Relaxed structures from a DFT study of the reaction PH2* → PH* + H* (decomposition of an adsorbed fragment; the group's H moves to a surface Si atom that is two bonds from its site, and its P atom bonds to a surface Si atom that is bonded to its site) at the two atoms of one dimer (Si-PH2 and Si-H) on otherwise clean Si(001)-2×1, with one Ge atom just under the site

They can include metastable forms and reference structures, such as a clean host or a free molecule. Learned potentials proposed many of the starting structures, and made any amorphous part.

A slab (GeH35PSi111), relaxed in r2SCAN+rVV10 with the first 64 atoms held:
148
Lattice="15.3748 0 0 0 15.3748 0 0 0 25" pbc="T T F"
H 1.922 0.789 6
H 5.766 0.789 6
H 9.609 0.789 6
H 13.453 0.789 6
H 1.922 3.055 6
H 5.766 3.055 6
H 9.609 3.055 6
H 13.453 3.055 6
H 1.922 4.633 6
H 5.766 4.633 6
H 9.609 4.633 6
H 13.453 4.633 6
H 1.922 6.899 6
H 5.766 6.899 6
H 9.609 6.899 6
H 13.453 6.899 6
H 1.922 8.476 6
H 5.766 8.476 6
H 9.609 8.476 6
H 13.453 8.476 6
H 1.922 10.742 6
H 5.766 10.742 6
H 9.609 10.742 6
H 13.453 10.742 6
H 1.922 12.32 6
H 5.766 12.32 6
H 9.609 12.32 6
H 13.453 12.32 6
H 1.922 14.586 6
H 5.766 14.586 6
H 9.609 14.586 6
H 13.453 14.586 6
Si 1.922 1.922 6.968
Si 5.766 1.922 6.968
Si 9.609 1.922 6.968
Si 13.453 1.922 6.968
Si 1.922 5.766 6.968
Si 5.766 5.766 6.968
Si 9.609 5.766 6.968
Si 13.453 5.766 6.968
Si 1.922 9.609 6.968
Si 5.766 9.609 6.968
Si 9.609 9.609 6.968
Si 13.453 9.609 6.968
Si 1.922 13.453 6.968
Si 5.766 13.453 6.968
Si 9.609 13.453 6.968
Si 13.453 13.453 6.968
Si 0 1.922 8.327
Si 3.844 1.922 8.327
Si 7.687 1.922 8.327
Si 11.531 1.922 8.327
Si 0 5.766 8.327
Si 3.844 5.766 8.327
Si 7.687 5.766 8.327
Si 11.531 5.766 8.327
Si 0 9.609 8.327
Si 3.844 9.609 8.327
Si 7.687 9.609 8.327
Si 11.531 9.609 8.327
Si 0 13.453 8.327
Si 3.844 13.453 8.327
Si 7.687 13.453 8.327
Si 11.531 13.453 8.327
Si 3.861 0 9.687
Si 7.624 0 9.682
Si 11.547 0 9.687
Si 15.311 0 9.682
Si 3.902 3.841 9.677
Si 7.674 3.843 9.687
Si 11.589 3.843 9.688
Si 15.352 3.843 9.687
Si 3.857 7.689 9.682
Si 7.63 7.687 9.68
Si 11.559 7.688 9.679
Si 15.31 7.687 9.682
Si 3.905 11.532 9.679
Si 7.675 11.532 9.686
Si 11.59 11.531 9.687
Si 15.355 11.532 9.686
Si 1.891 -0.001 10.942
Si 9.576 0 10.943
Si 1.949 3.842 10.937
Si 1.889 7.688 10.94
Si 9.591 7.686 10.928
Si 1.952 11.532 10.938
Si 9.636 3.847 10.958
Si 9.637 11.527 10.956
Si 5.74 0 11.143
Si 13.426 0 11.143
Si 5.788 3.834 11.129
Si 13.477 3.845 11.148
Si 5.738 7.691 11.129
Si 13.43 7.686 11.147
Si 5.792 11.537 11.133
Si 13.479 11.53 11.146
Si 1.926 1.923 12.267
Si 9.612 1.918 12.279
Si 1.915 5.764 12.263
Si 9.659 5.778 12.257
Si 1.924 9.611 12.266
Si 9.648 9.595 12.26
Si 1.925 13.451 12.268
Si 9.61 13.456 12.277
Si 5.723 5.761 12.515
Si 5.755 9.614 12.534
Si 5.771 1.923 12.554
Si 13.457 1.919 12.554
Si 13.445 5.764 12.561
Si 13.448 9.611 12.556
Si 5.769 13.452 12.551
Si 13.457 13.455 12.554
Si 0.113 1.814 13.805
Si 7.795 1.796 13.817
Si 3.743 2.032 13.802
Si 11.431 2.019 13.814
Si 3.726 5.654 13.798
Si 11.412 5.713 13.808
Ge 7.772 5.809 13.783
Si 0.104 5.868 13.801
Si 0.108 9.504 13.799
Si 7.799 9.579 13.75
Si 3.738 9.722 13.803
Si 11.415 9.661 13.801
Si 3.742 13.344 13.802
Si 11.429 13.359 13.812
Si 0.112 13.559 13.806
Si 7.791 13.573 13.815
Si 2.865 0.001 14.537
Si 1.002 3.844 14.536
Si 2.855 7.69 14.531
Si 0.997 11.529 14.539
Si 8.721 11.57 14.529
Si 10.528 0.001 14.553
Si 8.732 3.788 14.562
Si 8.478 7.727 15.041
Si 10.879 7.691 14.986
Si 10.944 3.857 15.241
Si 10.929 11.516 15.228
Si 0.643 0 15.26
Si 3.226 3.844 15.267
Si 0.634 7.687 15.252
Si 3.224 11.533 15.267
Si 8.301 15.371 15.286
H 11.38 7.694 16.392
H 6.341 7.9 16.785
P 7.672 7.553 17.152
H 8.01 8.886 17.513

A slab (GeH35PSi111), relaxed in r2SCAN+rVV10 with the first 64 atoms held:
148
Lattice="15.3748 0 0 0 15.3748 0 0 0 25" pbc="T T F"
H 1.922 0.789 6
H 5.766 0.789 6
H 9.609 0.789 6
H 13.453 0.789 6
H 1.922 3.055 6
H 5.766 3.055 6
H 9.609 3.055 6
H 13.453 3.055 6
H 1.922 4.633 6
H 5.766 4.633 6
H 9.609 4.633 6
H 13.453 4.633 6
H 1.922 6.899 6
H 5.766 6.899 6
H 9.609 6.899 6
H 13.453 6.899 6
H 1.922 8.476 6
H 5.766 8.476 6
H 9.609 8.476 6
H 13.453 8.476 6
H 1.922 10.742 6
H 5.766 10.742 6
H 9.609 10.742 6
H 13.453 10.742 6
H 1.922 12.32 6
H 5.766 12.32 6
H 9.609 12.32 6
H 13.453 12.32 6
H 1.922 14.586 6
H 5.766 14.586 6
H 9.609 14.586 6
H 13.453 14.586 6
Si 1.922 1.922 6.968
Si 5.766 1.922 6.968
Si 9.609 1.922 6.968
Si 13.453 1.922 6.968
Si 1.922 5.766 6.968
Si 5.766 5.766 6.968
Si 9.609 5.766 6.968
Si 13.453 5.766 6.968
Si 1.922 9.609 6.968
Si 5.766 9.609 6.968
Si 9.609 9.609 6.968
Si 13.453 9.609 6.968
Si 1.922 13.453 6.968
Si 5.766 13.453 6.968
Si 9.609 13.453 6.968
Si 13.453 13.453 6.968
Si 0 1.922 8.327
Si 3.844 1.922 8.327
Si 7.687 1.922 8.327
Si 11.531 1.922 8.327
Si 0 5.766 8.327
Si 3.844 5.766 8.327
Si 7.687 5.766 8.327
Si 11.531 5.766 8.327
Si 0 9.609 8.327
Si 3.844 9.609 8.327
Si 7.687 9.609 8.327
Si 11.531 9.609 8.327
Si 0 13.453 8.327
Si 3.844 13.453 8.327
Si 7.687 13.453 8.327
Si 11.531 13.453 8.327
Si 3.91 0 9.682
Si 7.675 0 9.687
Si 11.596 0 9.683
Si 15.358 0 9.687
Si 3.861 3.842 9.684
Si 7.631 3.845 9.689
Si 11.546 3.841 9.686
Si 15.312 3.842 9.68
Si 3.903 7.689 9.679
Si 7.659 7.686 9.679
Si 11.589 7.688 9.678
Si 15.355 7.687 9.685
Si 3.864 11.531 9.686
Si 7.631 11.53 9.687
Si 11.548 11.533 9.685
Si 15.315 11.533 9.68
Si 1.956 0.001 10.939
Si 9.645 0.001 10.946
Si 1.891 3.842 10.938
Si 1.949 7.687 10.94
Si 9.63 7.688 10.925
Si 1.893 11.531 10.94
Si 9.587 3.846 10.958
Si 9.587 11.526 10.953
Si 5.797 0.003 11.142
Si 13.481 -0.001 11.146
Si 5.736 3.844 11.141
Si 13.426 3.836 11.138
Si 5.783 7.692 11.139
Si 13.474 7.686 11.137
Si 5.74 11.529 11.143
Si 13.428 11.539 11.135
Si 1.923 1.922 12.267
Si 9.613 1.919 12.284
Si 1.91 5.764 12.265
Si 9.591 5.78 12.254
Si 1.922 9.609 12.268
Si 9.576 9.596 12.259
Si 1.923 13.454 12.266
Si 9.609 13.454 12.275
Si 5.736 5.768 12.537
Si 13.458 5.759 12.54
Si 13.463 9.615 12.534
Si 5.765 13.455 12.547
Si 5.768 1.924 12.552
Si 13.453 1.918 12.557
Si 5.772 9.61 12.554
Si 13.45 13.453 12.559
Si 3.739 1.817 13.803
Si 11.43 1.796 13.824
Si 0.11 2.027 13.805
Si 7.792 2.02 13.816
Si 0.102 5.652 13.805
Ge 7.785 5.724 13.818
Si 11.417 5.798 13.764
Si 3.723 5.875 13.798
Si 3.74 9.503 13.799
Si 11.421 9.57 13.757
Si 0.106 9.718 13.802
Si 7.807 9.669 13.795
Si 0.11 13.348 13.804
Si 7.788 13.353 13.805
Si 3.739 13.562 13.801
Si 11.422 13.567 13.819
Si 1.003 0 14.538
Si 2.848 3.844 14.537
Si 10.495 3.797 14.546
Si 0.983 7.685 14.535
Si 2.857 11.532 14.535
Si 10.487 11.561 14.535
Si 8.671 15.371 14.55
Si 8.342 7.726 15.022
Si 10.745 7.69 15.011
Si 8.276 11.517 15.231
Si 3.227 0.002 15.265
Si 0.624 3.84 15.268
Si 8.292 3.831 15.275
Si 3.207 7.689 15.257
Si 0.634 11.533 15.259
Si 10.896 15.368 15.282
H 11.328 7.695 16.384
H 6.244 7.729 16.791
P 7.612 7.589 17.164
H 7.772 8.982 17.411

A slab (GeH35PSi111), relaxed in r2SCAN+rVV10 with the first 64 atoms held:
148
Lattice="15.3748 0 0 0 15.3748 0 0 0 25" pbc="T T F"
H 1.922 0.789 6
H 5.766 0.789 6
H 9.609 0.789 6
H 13.453 0.789 6
H 1.922 3.055 6
H 5.766 3.055 6
H 9.609 3.055 6
H 13.453 3.055 6
H 1.922 4.633 6
H 5.766 4.633 6
H 9.609 4.633 6
H 13.453 4.633 6
H 1.922 6.899 6
H 5.766 6.899 6
H 9.609 6.899 6
H 13.453 6.899 6
H 1.922 8.476 6
H 5.766 8.476 6
H 9.609 8.476 6
H 13.453 8.476 6
H 1.922 10.742 6
H 5.766 10.742 6
H 9.609 10.742 6
H 13.453 10.742 6
H 1.922 12.32 6
H 5.766 12.32 6
H 9.609 12.32 6
H 13.453 12.32 6
H 1.922 14.586 6
H 5.766 14.586 6
H 9.609 14.586 6
H 13.453 14.586 6
Si 1.922 1.922 6.968
Si 5.766 1.922 6.968
Si 9.609 1.922 6.968
Si 13.453 1.922 6.968
Si 1.922 5.766 6.968
Si 5.766 5.766 6.968
Si 9.609 5.766 6.968
Si 13.453 5.766 6.968
Si 1.922 9.609 6.968
Si 5.766 9.609 6.968
Si 9.609 9.609 6.968
Si 13.453 9.609 6.968
Si 1.922 13.453 6.968
Si 5.766 13.453 6.968
Si 9.609 13.453 6.968
Si 13.453 13.453 6.968
Si 0 1.922 8.327
Si 3.844 1.922 8.327
Si 7.687 1.922 8.327
Si 11.531 1.922 8.327
Si 0 5.766 8.327
Si 3.844 5.766 8.327
Si 7.687 5.766 8.327
Si 11.531 5.766 8.327
Si 0 9.609 8.327
Si 3.844 9.609 8.327
Si 7.687 9.609 8.327
Si 11.531 9.609 8.327
Si 0 13.453 8.327
Si 3.844 13.453 8.327
Si 7.687 13.453 8.327
Si 11.531 13.453 8.327
Si 3.91 0 9.682
Si 7.675 0 9.687
Si 11.596 0 9.682
Si 15.359 0 9.687
Si 3.861 3.842 9.684
Si 7.631 3.845 9.689
Si 11.546 3.841 9.686
Si 15.312 3.842 9.68
Si 3.903 7.689 9.679
Si 7.66 7.687 9.68
Si 11.589 7.688 9.678
Si 15.356 7.687 9.685
Si 3.864 11.531 9.686
Si 7.631 11.53 9.688
Si 11.547 11.533 9.685
Si 15.315 11.533 9.679
Si 1.956 0 10.94
Si 9.645 0.001 10.944
Si 1.891 3.842 10.939
Si 1.95 7.688 10.94
Si 9.631 7.688 10.926
Si 1.893 11.531 10.939
Si 9.587 3.845 10.958
Si 9.587 11.526 10.954
Si 5.796 0.003 11.143
Si 13.481 -0.001 11.144
Si 5.737 3.843 11.142
Si 13.426 3.836 11.137
Si 5.783 7.692 11.139
Si 13.474 7.686 11.137
Si 5.741 11.529 11.144
Si 13.428 11.538 11.134
Si 1.924 1.922 12.268
Si 9.614 1.918 12.283
Si 1.912 5.765 12.264
Si 9.592 5.779 12.254
Si 1.922 9.61 12.267
Si 9.578 9.595 12.261
Si 1.923 13.452 12.267
Si 9.611 13.455 12.275
Si 5.737 5.768 12.538
Si 13.458 5.76 12.539
Si 13.463 9.615 12.533
Si 5.765 13.455 12.549
Si 5.768 1.923 12.555
Si 13.452 1.919 12.554
Si 5.772 9.611 12.555
Si 13.45 13.452 12.556
Si 3.738 1.817 13.805
Si 11.432 1.796 13.822
Si 0.107 2.027 13.803
Si 7.794 2.018 13.817
Si 0.101 5.653 13.803
Ge 7.787 5.724 13.817
Si 11.418 5.799 13.765
Si 3.723 5.875 13.799
Si 3.739 9.504 13.8
Si 11.424 9.571 13.759
Si 0.106 9.72 13.801
Si 7.808 9.669 13.796
Si 0.107 13.344 13.803
Si 7.79 13.355 13.805
Si 3.738 13.561 13.804
Si 11.424 13.569 13.818
Si 0.995 -0.001 14.537
Si 2.848 3.845 14.539
Si 10.498 3.797 14.546
Si 0.983 7.687 14.533
Si 2.853 11.531 14.537
Si 10.493 11.562 14.537
Si 8.683 15.371 14.548
Si 8.341 7.726 15.023
Si 10.745 7.691 15.013
Si 8.281 11.518 15.228
Si 3.217 0.001 15.263
Si 0.623 3.841 15.264
Si 8.296 3.83 15.274
Si 3.207 7.69 15.258
Si 0.629 11.531 15.264
Si 10.907 15.369 15.287
H 11.329 7.695 16.385
H 6.23 7.642 16.768
P 7.599 7.578 17.161
H 7.684 8.981 17.392

A slab (GeH35PSi111), relaxed in r2SCAN+rVV10 with the first 64 atoms held:
148
Lattice="15.3748 0 0 0 15.3748 0 0 0 25" pbc="T T F"
H 1.922 0.789 6
H 5.766 0.789 6
H 9.609 0.789 6
H 13.453 0.789 6
H 1.922 3.055 6
H 5.766 3.055 6
H 9.609 3.055 6
H 13.453 3.055 6
H 1.922 4.633 6
H 5.766 4.633 6
H 9.609 4.633 6
H 13.453 4.633 6
H 1.922 6.899 6
H 5.766 6.899 6
H 9.609 6.899 6
H 13.453 6.899 6
H 1.922 8.476 6
H 5.766 8.476 6
H 9.609 8.476 6
H 13.453 8.476 6
H 1.922 10.742 6
H 5.766 10.742 6
H 9.609 10.742 6
H 13.453 10.742 6
H 1.922 12.32 6
H 5.766 12.32 6
H 9.609 12.32 6
H 13.453 12.32 6
H 1.922 14.586 6
H 5.766 14.586 6
H 9.609 14.586 6
H 13.453 14.586 6
Si 1.922 1.922 6.968
Si 5.766 1.922 6.968
Si 9.609 1.922 6.968
Si 13.453 1.922 6.968
Si 1.922 5.766 6.968
Si 5.766 5.766 6.968
Si 9.609 5.766 6.968
Si 13.453 5.766 6.968
Si 1.922 9.609 6.968
Si 5.766 9.609 6.968
Si 9.609 9.609 6.968
Si 13.453 9.609 6.968
Si 1.922 13.453 6.968
Si 5.766 13.453 6.968
Si 9.609 13.453 6.968
Si 13.453 13.453 6.968
Si 0 1.922 8.327
Si 3.844 1.922 8.327
Si 7.687 1.922 8.327
Si 11.531 1.922 8.327
Si 0 5.766 8.327
Si 3.844 5.766 8.327
Si 7.687 5.766 8.327
Si 11.531 5.766 8.327
Si 0 9.609 8.327
Si 3.844 9.609 8.327
Si 7.687 9.609 8.327
Si 11.531 9.609 8.327
Si 0 13.453 8.327
Si 3.844 13.453 8.327
Si 7.687 13.453 8.327
Si 11.531 13.453 8.327
Si 15.336 0 9.694
Si 3.873 3.845 9.701
Si 7.647 3.848 9.706
Si 15.311 3.845 9.682
Si 11.539 3.853 9.703
Si 3.883 7.681 9.662
Si 7.656 7.684 9.667
Si 11.599 7.67 9.669
Si 15.35 7.683 9.686
Si 3.872 11.54 9.679
Si 7.648 11.536 9.681
Si 11.594 11.546 9.652
Si 15.339 11.534 9.67
Si 3.898 15.371 9.687
Si 7.651 15.37 9.692
Si 11.543 15.365 9.714
Si 1.938 0.001 10.941
Si 1.891 3.842 10.941
Si 9.632 7.64 10.893
Si 1.945 7.685 10.939
Si 1.909 11.532 10.94
Si 9.642 11.573 10.889
Si 9.589 3.872 11.011
Si 9.576 15.342 11.009
Si 13.428 3.852 11.146
Si 5.761 7.672 11.096
Si 13.473 7.672 11.145
Si 13.462 11.536 11.112
Si 5.749 11.56 11.128
Si 13.446 0.002 11.156
Si 5.762 3.846 11.172
Si 5.78 15.364 11.157
Si 9.746 9.608 12.07
Si 1.912 1.921 12.271
Si 9.588 1.919 12.303
Si 1.899 5.765 12.267
Si 1.949 9.608 12.264
Si 9.545 13.397 12.347
Si 1.918 13.453 12.266
Si 9.591 5.814 12.351
Si 5.739 9.604 12.45
Si 13.503 9.618 12.507
Si 13.457 13.438 12.543
Si 5.762 1.91 12.571
Si 13.437 1.932 12.56
Si 5.728 5.794 12.56
Si 13.422 5.763 12.58
Si 5.782 13.448 12.597
Si 7.884 9.629 13.39
Si 11.459 9.609 13.682
Si 3.726 1.811 13.809
Si 7.783 1.81 13.841
Si 0.094 2.03 13.806
Si 11.411 2.025 13.826
Si 0.09 5.655 13.81
Si 3.707 5.883 13.8
Si 3.767 9.502 13.801
Si 0.131 9.715 13.788
Si 0.106 13.335 13.804
Si 11.426 13.382 13.796
Si 3.731 13.567 13.802
Si 11.385 5.744 13.852
Si 7.777 13.406 13.948
Ge 7.716 5.929 13.971
Si 2.848 3.845 14.539
Si 0.992 7.682 14.536
Si 2.866 11.53 14.53
Si 0.973 15.372 14.538
Si 10.511 0.003 14.569
Si 8.678 3.835 14.619
Si 10.842 7.755 14.978
Si 8.458 8.059 14.991
Si 8.384 11.27 14.953
Si 10.777 11.447 14.972
Si 10.9 3.864 15.236
Si 8.307 15.338 15.249
Si 3.195 -0.001 15.265
Si 0.625 3.842 15.263
Si 3.218 7.694 15.267
Si 0.642 11.52 15.259
H 6.471 9.619 16.25
H 11.38 7.853 16.368
H 11.326 11.402 16.359
P 7.844 9.661 16.648

A slab (GeH35PSi111), relaxed in r2SCAN+rVV10 with the first 64 atoms held:
148
Lattice="15.3748 0 0 0 15.3748 0 0 0 25" pbc="T T F"
H 1.922 0.789 6
H 5.766 0.789 6
H 9.609 0.789 6
H 13.453 0.789 6
H 1.922 3.055 6
H 5.766 3.055 6
H 9.609 3.055 6
H 13.453 3.055 6
H 1.922 4.633 6
H 5.766 4.633 6
H 9.609 4.633 6
H 13.453 4.633 6
H 1.922 6.899 6
H 5.766 6.899 6
H 9.609 6.899 6
H 13.453 6.899 6
H 1.922 8.476 6
H 5.766 8.476 6
H 9.609 8.476 6
H 13.453 8.476 6
H 1.922 10.742 6
H 5.766 10.742 6
H 9.609 10.742 6
H 13.453 10.742 6
H 1.922 12.32 6
H 5.766 12.32 6
H 9.609 12.32 6
H 13.453 12.32 6
H 1.922 14.586 6
H 5.766 14.586 6
H 9.609 14.586 6
H 13.453 14.586 6
Si 1.922 1.922 6.968
Si 5.766 1.922 6.968
Si 9.609 1.922 6.968
Si 13.453 1.922 6.968
Si 1.922 5.766 6.968
Si 5.766 5.766 6.968
Si 9.609 5.766 6.968
Si 13.453 5.766 6.968
Si 1.922 9.609 6.968
Si 5.766 9.609 6.968
Si 9.609 9.609 6.968
Si 13.453 9.609 6.968
Si 1.922 13.453 6.968
Si 5.766 13.453 6.968
Si 9.609 13.453 6.968
Si 13.453 13.453 6.968
Si 0 1.922 8.327
Si 3.844 1.922 8.327
Si 7.687 1.922 8.327
Si 11.531 1.922 8.327
Si 0 5.766 8.327
Si 3.844 5.766 8.327
Si 7.687 5.766 8.327
Si 11.531 5.766 8.327
Si 0 9.609 8.327
Si 3.844 9.609 8.327
Si 7.687 9.609 8.327
Si 11.531 9.609 8.327
Si 0 13.453 8.327
Si 3.844 13.453 8.327
Si 7.687 13.453 8.327
Si 11.531 13.453 8.327
Si 3.898 0.004 9.688
Si 7.651 0.006 9.692
Si 11.541 0.01 9.716
Si 15.335 0 9.694
Si 3.867 3.832 9.676
Si 7.647 3.839 9.682
Si 11.595 3.827 9.651
Si 15.337 3.841 9.67
Si 3.882 7.697 9.66
Si 7.655 7.689 9.667
Si 11.601 7.707 9.666
Si 15.35 7.692 9.686
Si 3.877 11.527 9.704
Si 7.648 11.527 9.707
Si 11.539 11.52 9.704
Si 15.313 11.53 9.682
Si 1.938 -0.001 10.941
Si 1.907 3.841 10.94
Si 9.644 3.798 10.888
Si 1.945 7.691 10.939
Si 9.634 7.735 10.888
Si 1.893 11.531 10.942
Si 9.574 0.035 11.012
Si 9.588 11.5 11.013
Si 5.741 3.809 11.122
Si 13.461 3.84 11.114
Si 5.758 7.71 11.093
Si 13.474 7.703 11.144
Si 13.43 11.525 11.144
Si 5.78 0.013 11.158
Si 5.767 11.523 11.178
Si 13.445 15.373 11.158
Si 9.773 5.766 12.054
Si 1.917 1.921 12.268
Si 1.941 5.766 12.262
Si 1.91 9.609 12.27
Si 1.913 13.453 12.271
Si 9.582 13.456 12.303
Si 9.543 1.98 12.357
Si 5.699 5.771 12.426
Si 9.581 9.556 12.358
Si 13.455 1.937 12.545
Si 13.503 5.759 12.509
Si 5.783 1.928 12.603
Si 5.765 9.576 12.581
Si 13.426 9.615 12.576
Si 13.436 13.442 12.562
Si 5.761 13.465 12.569
Ge 7.866 5.754 13.372
Si 11.459 5.769 13.684
Si 3.73 1.808 13.804
Si 0.104 2.038 13.804
Si 11.428 1.997 13.804
Si 0.129 5.659 13.789
Si 3.753 5.874 13.801
Si 3.724 9.493 13.804
Si 11.39 9.632 13.848
Si 0.094 9.719 13.809
Si 0.096 13.343 13.806
Si 11.407 13.352 13.825
Si 3.726 13.565 13.808
Si 7.777 13.556 13.841
Si 7.748 9.445 13.939
Si 7.776 1.972 13.962
Si 0.973 0.001 14.538
Si 2.86 3.843 14.53
Si 0.992 7.692 14.536
Si 2.855 11.529 14.54
Si 10.505 0 14.567
Si 8.654 11.512 14.595
Si 10.781 3.932 14.98
Si 8.39 4.107 14.986
Si 8.456 7.371 14.992
Si 10.843 7.629 14.974
Si 10.873 11.508 15.218
Si 3.195 0.001 15.267
Si 8.303 0.029 15.251
Si 0.638 3.853 15.261
Si 3.217 7.683 15.268
Si 0.632 11.531 15.262
H 6.487 5.786 16.279
H 11.345 3.984 16.36
H 11.379 7.527 16.364
P 7.865 5.756 16.657

A slab (GeH35PSi111), relaxed in r2SCAN+rVV10 with the first 64 atoms held:
148
Lattice="15.3748 0 0 0 15.3748 0 0 0 25" pbc="T T F"
H 1.922 0.789 6
H 5.766 0.789 6
H 9.609 0.789 6
H 13.453 0.789 6
H 1.922 3.055 6
H 5.766 3.055 6
H 9.609 3.055 6
H 13.453 3.055 6
H 1.922 4.633 6
H 5.766 4.633 6
H 9.609 4.633 6
H 13.453 4.633 6
H 1.922 6.899 6
H 5.766 6.899 6
H 9.609 6.899 6
H 13.453 6.899 6
H 1.922 8.476 6
H 5.766 8.476 6
H 9.609 8.476 6
H 13.453 8.476 6
H 1.922 10.742 6
H 5.766 10.742 6
H 9.609 10.742 6
H 13.453 10.742 6
H 1.922 12.32 6
H 5.766 12.32 6
H 9.609 12.32 6
H 13.453 12.32 6
H 1.922 14.586 6
H 5.766 14.586 6
H 9.609 14.586 6
H 13.453 14.586 6
Si 1.922 1.922 6.968
Si 5.766 1.922 6.968
Si 9.609 1.922 6.968
Si 13.453 1.922 6.968
Si 1.922 5.766 6.968
Si 5.766 5.766 6.968
Si 9.609 5.766 6.968
Si 13.453 5.766 6.968
Si 1.922 9.609 6.968
Si 5.766 9.609 6.968
Si 9.609 9.609 6.968
Si 13.453 9.609 6.968
Si 1.922 13.453 6.968
Si 5.766 13.453 6.968
Si 9.609 13.453 6.968
Si 13.453 13.453 6.968
Si 0 1.922 8.327
Si 3.844 1.922 8.327
Si 7.687 1.922 8.327
Si 11.531 1.922 8.327
Si 0 5.766 8.327
Si 3.844 5.766 8.327
Si 7.687 5.766 8.327
Si 11.531 5.766 8.327
Si 0 9.609 8.327
Si 3.844 9.609 8.327
Si 7.687 9.609 8.327
Si 11.531 9.609 8.327
Si 0 13.453 8.327
Si 3.844 13.453 8.327
Si 7.687 13.453 8.327
Si 11.531 13.453 8.327
Si 3.905 -0.001 9.686
Si 15.345 0.002 9.69
Si 3.874 3.845 9.702
Si 7.647 3.845 9.71
Si 15.31 3.845 9.682
Si 11.534 3.852 9.705
Si 3.883 7.679 9.659
Si 7.655 7.684 9.668
Si 11.599 7.671 9.668
Si 15.356 7.683 9.682
Si 3.869 11.54 9.673
Si 7.641 11.537 9.677
Si 11.589 11.547 9.652
Si 15.342 11.536 9.666
Si 7.667 15.365 9.703
Si 11.544 15.363 9.723
Si 1.945 0.007 10.94
Si 1.89 3.843 10.94
Si 9.635 7.607 10.898
Si 1.947 7.682 10.939
Si 1.911 11.533 10.938
Si 9.635 11.568 10.887
Si 9.587 3.855 11.019
Si 9.592 15.346 11.048
Si 13.426 3.855 11.143
Si 5.757 7.659 11.092
Si 13.479 7.666 11.132
Si 13.461 11.543 11.102
Si 5.742 11.561 11.123
Si 5.786 0.005 11.158
Si 13.457 0.023 11.15
Si 5.759 3.847 11.176
Si 9.705 9.594 12.05
Si 1.915 1.924 12.275
Si 1.898 5.764 12.27
Si 1.944 9.609 12.26
Si 1.923 13.455 12.259
Si 9.578 1.922 12.352
Si 9.577 5.794 12.358
Si 5.714 9.597 12.431
Si 9.536 13.36 12.39
Si 13.525 9.62 12.479
Si 13.497 13.453 12.521
Si 5.778 1.918 12.586
Si 13.434 1.943 12.566
Si 5.744 5.793 12.57
Si 13.416 5.766 12.573
Si 5.764 13.457 12.581
Si 7.846 9.604 13.384
Si 11.478 9.576 13.635
Si 3.732 1.82 13.807
Si 0.094 2.042 13.807
Si 0.082 5.655 13.806
Si 11.384 5.739 13.834
Si 3.713 5.88 13.796
Si 3.757 9.5 13.8
Si 0.133 9.717 13.788
Si 0.125 13.344 13.803
Si 11.506 13.501 13.827
Si 3.726 13.573 13.803
Si 7.793 1.902 13.866
Si 11.423 2.092 13.851
Ge 7.743 5.848 13.964
Si 7.732 13.437 13.952
Si 0.979 0.013 14.538
Si 2.846 3.848 14.543
Si 0.988 7.678 14.531
Si 2.864 11.533 14.525
Si 10.603 11.516 14.528
Si 10.496 0.08 14.584
Si 8.278 11.283 14.935
Si 10.808 7.753 14.957
Si 8.422 8.018 14.968
Si 8.449 3.831 15.1
Si 8.279 15.37 15.207
Si 3.199 0.008 15.264
Si 0.621 3.849 15.268
Si 10.865 3.904 15.253
Si 3.212 7.691 15.261
Si 0.64 11.524 15.26
H 11.358 7.881 16.339
H 6.515 9.63 16.341
H 7.841 3.795 16.463
P 7.912 9.649 16.643
